Relaxed crystal structures

TiTeI (R3m), relaxed in r2SCAN+rVV10:
{"group": "R3m", "cell": {"a": 7.916, "c": 19.736}, "sites": [["Ti", "3a", 0, 0, 0], ["Ti", "9b", 0.1412, 0.8588, 0.848], ["Te", "3a", 0, 0, 0.7526], ["Te", "9b", 0.1614, 0.8386, 0.5969], ["I", "3a", 0, 0, 0.2533], ["I", "9b", 0.1633, 0.8367, 0.0964]]}

LaIBr (P63mc), relaxed in r2SCAN+rVV10:
{"group": "P6_3mc", "cell": {"a": 4.189, "c": 14.626}, "sites": [["La", "2b", "1/3", "2/3", 0.25], ["Br", "2b", "1/3", "2/3", 0.6214], ["I", "2b", "1/3", "2/3", 0.8979]]}

ScIBr (P63mc), relaxed in r2SCAN+rVV10:
{"group": "P6_3mc", "cell": {"a": 3.801, "c": 14.09}, "sites": [["Sc", "2b", "1/3", "2/3", 0.25], ["Br", "2b", "1/3", "2/3", 0.629], ["I", "2b", "1/3", "2/3", 0.8881]]}

TiTeI (P21/m), relaxed in r2SCAN+rVV10:
{"group": "P2_1/m", "cell": {"a": 6.793, "b": 3.898, "c": 6.803, "beta": 89.06}, "sites": [["Ti", "2e", 0.2028, 0.25, 1.0063], ["Te", "2e", 0.0844, 0.75, 0.2658], ["I", "2e", 0.58, 0.25, 0.2282]]}

ScIBr (P-1), relaxed in r2SCAN+rVV10:
{"group": "P-1", "cell": {"a": 6.83, "b": 7.681, "c": 7.898, "alpha": 118.86, "beta": 91.17, "gamma": 90.1}, "sites": [["Sc", "2i", 0.0033, 0.3042, 0.2732], ["Sc", "2i", 0.0078, 0.2894, 0.7445], ["I", "2i", 0.2375, 0.9143, 0.0893], ["I", "2i", 0.2508, 0.9183, 0.5921], ["Br", "2i", 0.2501, 0.4154, 0.0717], ["Br", "2i", 0.2733, 0.4119, 0.5717]]}

TiTeI (C2/m), relaxed in r2SCAN+rVV10:
{"group": "C2/m", "cell": {"a": 15.073, "b": 3.911, "c": 6.798, "beta": 115.31}, "sites": [["Ti", "4i", 0.2547, 0, 0.2079], ["Te", "4i", 0.8828, 0, 0.2124], ["I", "4i", 0.3631, 0, 0.6925]]}

TiTeI (C2/m), relaxed in HSE06:
{"group": "C2/m", "cell": {"a": 16.261, "b": 3.978, "c": 6.899, "beta": 113.73}, "sites": [["Ti", "4i", 0.2547, 0, 0.2198], ["Te", "4i", 0.8676, 0, 0.1948], ["I", "4i", 0.355, 0, 0.6837]]}

ZrTeI (P-1), relaxed in r2SCAN:
{"group": "P-1", "cell": {"a": 8.04, "b": 8.07, "c": 8.285, "alpha": 61.54, "beta": 75.71, "gamma": 61.18}, "sites": [["Zr", "2i", 0.2292, 0.2985, 0.0072], ["Zr", "2i", 0.2576, 0.7093, 0.9909], ["Te", "2i", 0.0797, 0.7144, 0.7283], ["Te", "2i", 0.422, 0.2913, 0.2619], ["I", "2i", 0.0925, 0.1904, 0.773], ["I", "2i", 0.4077, 0.8131, 0.2199]]}

ScICl (C2/m), relaxed in r2SCAN+rVV10:
{"group": "C2/m", "cell": {"a": 14.359, "b": 3.814, "c": 6.392, "beta": 106.63}, "sites": [["Sc", "4i", 0.2512, 0, 0.2189], ["I", "4i", 0.9029, 0, 0.1909], ["Cl", "4i", 0.3434, 0, 0.6481]]}

YICl (P21/m), relaxed in r2SCAN+rVV10:
{"group": "P2_1/m", "cell": {"a": 6.755, "b": 3.921, "c": 7.512, "beta": 100.18}, "sites": [["Y", "2e", 0.2162, 0.25, 0.0015], ["I", "2e", 0.1555, 0.75, 0.3075], ["Cl", "2e", 0.6155, 0.25, 0.1838]]}

ScIBr (I4/m), relaxed in r2SCAN+rVV10:
{"group": "I4/m", "cell": {"a": 13.759, "c": 3.88}, "sites": [["Sc", "8h", 0.3155, 0.1693, 0], ["I", "8h", 0.6629, 0.6214, 0], ["Br", "8h", 0.955, 0.6552, 0]]}

LaICl (C2/m), relaxed in r2SCAN:
{"group": "C2/m", "cell": {"a": 15.379, "b": 4.209, "c": 7.332, "beta": 106.87}, "sites": [["La", "4i", 0.2491, 0, 0.2174], ["I", "4i", 0.9086, 0, 0.1948], ["Cl", "4i", 0.3444, 0, 0.6344]]}

TiTeI (P63mc), relaxed in r2SCAN+rVV10:
{"group": "P6_3mc", "cell": {"a": 3.766, "c": 14.233}, "sites": [["Ti", "2b", "1/3", "2/3", 0.25], ["Te", "2b", "1/3", "2/3", 0.6293], ["I", "2b", "1/3", "2/3", 0.882]]}

ScIBr (P21/m), relaxed in r2SCAN+rVV10:
{"group": "P2_1/m", "cell": {"a": 6.606, "b": 3.873, "c": 7.317, "beta": 95.82}, "sites": [["Sc", "2e", 0.2121, 0.25, 0.0021], ["I", "2e", 0.125, 0.75, 0.2861], ["Br", "2e", 0.6087, 0.25, 0.1978]]}
